Relaxed structures from a DFT study of HNMe2 adsorbed on bare β-Ga2O3(010)

They can include metastable forms and reference structures, such as a clean host or a free molecule. Learned potentials proposed many of the starting structures, and made any amorphous part.

A slab (C2Ga48H7NO72), relaxed in r2SCAN+rVV10 with the first 40 atoms held:
130
Lattice="11.595 0 0 -2.9132 11.8541 0 0 0 29" pbc="T T F"
O 1.456 0.069 5.014
O 7.253 0.069 5.014
O 1.499 3.641 5.036
O 7.296 3.641 5.036
O 4.134 3.983 5
O 9.931 3.983 5
O -1.263 7.878 5.001
O 4.535 7.878 5.001
O 1.372 8.219 5.035
O 7.17 8.219 5.035
O 1.415 11.791 5.014
O 7.213 11.791 5.014
Ga 1.415 1.8 5.404
Ga 7.213 1.8 5.404
Ga -0.049 4.481 5.366
Ga 5.748 4.481 5.366
Ga 2.92 7.38 5.366
Ga 8.718 7.38 5.366
Ga 1.456 10.06 5.404
Ga 7.253 10.06 5.404
Ga 4.34 0.983 6.488
Ga 10.137 0.983 6.488
Ga 3.006 4.064 6.47
Ga 8.803 4.064 6.47
Ga -0.135 7.796 6.471
Ga 5.663 7.796 6.471
Ga -1.469 10.877 6.488
Ga 4.329 10.877 6.488
O 0.099 5.854 6.574
O 5.896 5.854 6.574
O 2.772 6.006 6.574
O 8.57 6.006 6.574
O 0.068 2.008 6.723
O 5.866 2.008 6.723
O 2.818 2.07 6.684
O 8.616 2.07 6.684
O 0.053 9.79 6.684
O 5.85 9.79 6.684
O 2.803 9.852 6.723
O 8.6 9.852 6.723
O 4.288 0.012 8.089
O 7.289 0.008 8.085
O 10.085 0.004 8.085
O 1.57 3.876 8.124
O 7.358 3.877 8.13
O 4.192 4.073 8.063
O 9.983 4.065 8.059
O -1.308 7.784 8.051
O 4.486 7.783 8.061
O 1.319 7.982 8.125
O 7.114 7.977 8.129
O -1.425 11.843 8.112
Ga 1.329 1.895 8.233
Ga 7.119 1.911 8.241
Ga 0.011 4.908 8.188
Ga 5.81 4.929 8.198
Ga 2.868 6.935 8.197
Ga 8.669 6.938 8.194
Ga 1.543 9.957 8.251
Ga 7.344 9.951 8.251
Ga -0.119 7.834 9.539
Ga 4.322 1.01 9.604
Ga 10.118 0.999 9.598
Ga 3.01 4.032 9.55
Ga 8.806 4.021 9.553
Ga 5.67 7.85 9.552
O 5.895 9.803 9.646
Ga 4.35 10.846 9.593
O 0.122 1.898 9.715
O 5.94 1.869 9.737
O 2.767 2.068 9.677
O 8.568 2.052 9.683
O 0.059 5.919 9.693
O 2.854 5.934 9.72
O 5.828 5.934 9.717
O 8.624 5.92 9.701
O 0.112 9.813 9.666
O 2.718 10.027 9.75
O 8.525 10.009 9.74
Ga -1.442 10.844 9.658
O -1.385 7.888 11.013
O 1.51 3.873 11.132
O 4.268 3.901 11.097
O 7.318 3.866 11.112
O 10.075 3.923 11.089
O 1.368 8.006 11.099
O 4.414 7.962 11.087
O 7.176 8.01 11.117
O 4.232 0.128 11.245
O 10.056 0.09 11.233
O -1.354 11.843 11.225
O 4.466 11.782 11.213
Ga 1.31 1.896 11.264
Ga 7.14 1.864 11.311
Ga 5.792 4.949 11.311
Ga -0.01 4.986 11.31
Ga 2.883 6.938 11.313
Ga 8.685 6.908 11.298
Ga 1.525 10.01 11.345
Ga 7.455 9.991 11.371
Ga 10.196 1.5 12.394
Ga 4.406 1.558 12.389
Ga 8.713 4.147 12.393
Ga 2.911 4.166 12.405
Ga 5.776 7.735 12.389
Ga -0.079 7.777 12.355
Ga 4.318 10.388 12.399
O 0.039 9.595 12.692
Ga -1.436 10.706 12.705
O 0.235 1.931 12.804
O 6.035 1.972 12.795
O 8.657 2.315 12.789
O 2.885 5.893 12.79
O 8.67 5.875 12.785
O 0.002 6.043 12.775
O 5.8 6.002 12.78
O 5.87 9.569 12.783
O 8.583 9.918 12.799
O 2.691 9.953 12.802
O 2.861 2.35 12.857
H 1.736 0.965 13.947
H 1.027 11.602 14.068
N 1.837 0.008 14.312
H 11.421 0.009 14.918
C 0.284 11.69 14.866
H 0.333 10.744 15.402
C -2.109 11.675 15.353
H 3.444 0.659 15.537
H -2.08 10.647 15.71
H 0.977 0.507 16.184

A slab (C2Ga48H7NO72), relaxed in r2SCAN+rVV10 with the first 40 atoms held:
130
Lattice="11.595 0 0 -2.9132 11.8541 0 0 0 29" pbc="T T F"
O 1.456 0.069 5.014
O 7.253 0.069 5.014
O 1.499 3.641 5.036
O 7.296 3.641 5.036
O 4.134 3.983 5
O 9.931 3.983 5
O -1.263 7.878 5.001
O 4.535 7.878 5.001
O 1.372 8.219 5.035
O 7.17 8.219 5.035
O 1.415 11.791 5.014
O 7.213 11.791 5.014
Ga 1.415 1.8 5.404
Ga 7.213 1.8 5.404
Ga -0.049 4.481 5.366
Ga 5.748 4.481 5.366
Ga 2.92 7.38 5.366
Ga 8.718 7.38 5.366
Ga 1.456 10.06 5.404
Ga 7.253 10.06 5.404
Ga 4.34 0.983 6.488
Ga 10.137 0.983 6.488
Ga 3.006 4.064 6.47
Ga 8.803 4.064 6.47
Ga -0.135 7.796 6.471
Ga 5.663 7.796 6.471
Ga -1.469 10.877 6.488
Ga 4.329 10.877 6.488
O 0.099 5.854 6.574
O 5.896 5.854 6.574
O 2.772 6.006 6.574
O 8.57 6.006 6.574
O 0.068 2.008 6.723
O 5.866 2.008 6.723
O 2.818 2.07 6.684
O 8.616 2.07 6.684
O 0.053 9.79 6.684
O 5.85 9.79 6.684
O 2.803 9.852 6.723
O 8.6 9.852 6.723
O 4.296 0.017 8.112
O 7.294 0.002 8.085
O 1.552 3.877 8.126
O 7.352 3.883 8.129
O 4.178 4.076 8.05
O 9.98 4.077 8.06
O -1.321 7.787 8.063
O 4.483 7.795 8.059
O 1.301 7.984 8.124
O 7.108 7.983 8.13
O -1.417 11.848 8.089
O 7.177 11.852 8.085
Ga 0.004 4.925 8.197
Ga 5.797 4.922 8.194
Ga 8.656 6.93 8.198
Ga 2.86 6.951 8.188
Ga 7.347 9.95 8.241
Ga 1.542 9.965 8.233
Ga 1.328 1.903 8.251
Ga 7.122 1.909 8.251
Ga 2.99 4.026 9.539
Ga 10.116 1.014 9.593
O 8.572 2.057 9.646
Ga 8.796 4.01 9.552
Ga -0.138 7.828 9.55
Ga 5.661 7.839 9.553
Ga -1.451 10.849 9.603
Ga 4.348 10.861 9.597
Ga 4.314 1.016 9.658
O 5.942 1.85 9.741
O 2.759 2.046 9.666
O 0.018 5.926 9.72
O 2.813 5.94 9.693
O 5.843 5.94 9.701
O 8.639 5.926 9.717
O 0.105 9.791 9.677
O 5.899 9.808 9.683
O 2.75 9.961 9.715
O 8.526 9.991 9.736
O 0.153 1.833 9.75
O 4.258 3.971 11.013
O 7.29 3.85 11.117
O 1.505 3.853 11.099
O 10.052 3.898 11.086
O 4.392 7.936 11.09
O -1.395 7.959 11.098
O 1.363 7.987 11.132
O 7.149 7.994 11.112
O 4.226 0.017 11.225
O 10.001 0.078 11.213
O -1.36 11.732 11.244
O 4.411 11.769 11.232
Ga 1.348 1.849 11.345
Ga -0.01 4.922 11.312
Ga 5.782 4.952 11.298
Ga 2.883 6.874 11.31
Ga 8.675 6.912 11.311
Ga 1.562 9.964 11.264
Ga 7.327 9.996 11.312
Ga 7.012 1.869 11.371
Ga 10.149 1.472 12.399
Ga 2.951 4.082 12.355
Ga 8.691 4.125 12.388
Ga -0.038 7.694 12.405
Ga 5.755 7.713 12.393
Ga -1.533 10.302 12.389
Ga 4.272 10.359 12.393
Ga 4.308 1.153 12.706
O 2.834 2.264 12.692
O 0.181 1.908 12.802
O 5.885 1.941 12.8
O 8.598 2.291 12.783
O 2.871 5.816 12.775
O 8.668 5.858 12.78
O -0.011 5.967 12.789
O 5.798 5.985 12.785
O 5.812 9.545 12.788
O 2.638 9.927 12.804
O 8.433 9.888 12.795
O 0.012 9.51 12.857
H 1.133 10.893 13.945
H 1.849 0.26 14.082
N 1.039 11.85 14.312
C 2.597 0.173 14.875
H 3.056 11.852 14.902
C 4.993 0.179 15.346
H 2.554 1.121 15.41
H -0.56 11.207 15.552
H 4.966 1.206 15.707
H 1.915 11.344 16.175

A slab (C2Ga48H7NO72), relaxed in r2SCAN+rVV10 with the first 40 atoms held:
130
Lattice="11.595 0 0 -2.9132 11.8541 0 0 0 29" pbc="T T F"
O 1.456 0.069 5.014
O 7.253 0.069 5.014
O 1.499 3.641 5.036
O 7.296 3.641 5.036
O 4.134 3.983 5
O 9.931 3.983 5
O -1.263 7.878 5.001
O 4.535 7.878 5.001
O 1.372 8.219 5.035
O 7.17 8.219 5.035
O 1.415 11.791 5.014
O 7.213 11.791 5.014
Ga 1.415 1.8 5.404
Ga 7.213 1.8 5.404
Ga -0.049 4.481 5.366
Ga 5.748 4.481 5.366
Ga 2.92 7.38 5.366
Ga 8.718 7.38 5.366
Ga 1.456 10.06 5.404
Ga 7.253 10.06 5.404
Ga 4.34 0.983 6.488
Ga 10.137 0.983 6.488
Ga 3.006 4.064 6.47
Ga 8.803 4.064 6.47
Ga -0.135 7.796 6.471
Ga 5.663 7.796 6.471
Ga -1.469 10.877 6.488
Ga 4.329 10.877 6.488
O 0.099 5.854 6.574
O 5.896 5.854 6.574
O 2.772 6.006 6.574
O 8.57 6.006 6.574
O 0.068 2.008 6.723
O 5.866 2.008 6.723
O 2.818 2.07 6.684
O 8.616 2.07 6.684
O 0.053 9.79 6.684
O 5.85 9.79 6.684
O 2.803 9.852 6.723
O 8.6 9.852 6.723
O 4.296 0.017 8.112
O 7.294 0.002 8.085
O 1.552 3.878 8.126
O 7.351 3.883 8.13
O 4.178 4.075 8.05
O 9.98 4.077 8.06
O -1.321 7.786 8.063
O 4.483 7.795 8.059
O 1.301 7.984 8.123
O 7.107 7.982 8.129
O -1.417 11.848 8.088
O 7.177 11.852 8.085
Ga 1.328 1.903 8.25
Ga 0.003 4.925 8.197
Ga 5.796 4.921 8.194
Ga 8.656 6.93 8.198
Ga 2.86 6.952 8.188
Ga 7.347 9.949 8.241
Ga 1.542 9.965 8.233
Ga 7.122 1.909 8.251
Ga 2.99 4.026 9.538
Ga -0.139 7.828 9.549
Ga 10.115 1.014 9.592
O 8.572 2.057 9.645
Ga 8.796 4.009 9.552
Ga 5.66 7.839 9.553
Ga -1.451 10.849 9.602
Ga 4.347 10.861 9.597
Ga 4.313 1.016 9.658
O 0.153 1.833 9.749
O 5.941 1.85 9.741
O 2.758 2.046 9.667
O 0.017 5.926 9.72
O 2.812 5.94 9.692
O 5.842 5.94 9.701
O 8.638 5.926 9.717
O 0.104 9.791 9.676
O 5.898 9.808 9.683
O 2.749 9.961 9.715
O 8.526 9.99 9.736
O 4.257 3.971 11.012
O 7.289 3.849 11.118
O 1.504 3.853 11.098
O 10.052 3.897 11.086
O 4.392 7.937 11.089
O -1.396 7.96 11.098
O 1.363 7.986 11.131
O 7.148 7.994 11.112
O 4.225 0.016 11.226
O 10.001 0.078 11.213
O -1.361 11.731 11.243
O 4.411 11.769 11.232
Ga 1.347 1.85 11.343
Ga -0.011 4.921 11.312
Ga 5.781 4.952 11.298
Ga 2.882 6.873 11.309
Ga 8.674 6.911 11.311
Ga 1.561 9.963 11.265
Ga 7.327 9.996 11.311
Ga 7.01 1.869 11.372
Ga 10.149 1.473 12.398
Ga 2.951 4.082 12.355
Ga 8.69 4.125 12.388
Ga -0.039 7.692 12.403
Ga 5.754 7.713 12.393
Ga -1.534 10.299 12.385
Ga 4.271 10.36 12.394
Ga 4.307 1.152 12.707
O 2.833 2.264 12.691
O 0.181 1.908 12.8
O 5.885 1.938 12.802
O 8.597 2.291 12.784
O 2.87 5.816 12.774
O 8.667 5.858 12.78
O -0.013 5.966 12.789
O 5.797 5.985 12.785
O 5.811 9.545 12.789
O 2.638 9.928 12.805
O 8.432 9.888 12.795
O 0.012 9.509 12.853
H 1.128 10.894 13.942
H 1.841 0.274 14.047
N 1.025 11.85 14.308
C 2.574 0.165 14.852
H 3.033 11.851 14.925
C 4.965 0.181 15.355
H 2.523 1.1 15.408
H -0.597 11.183 15.504
H 4.934 1.209 15.713
H 1.874 11.349 16.185
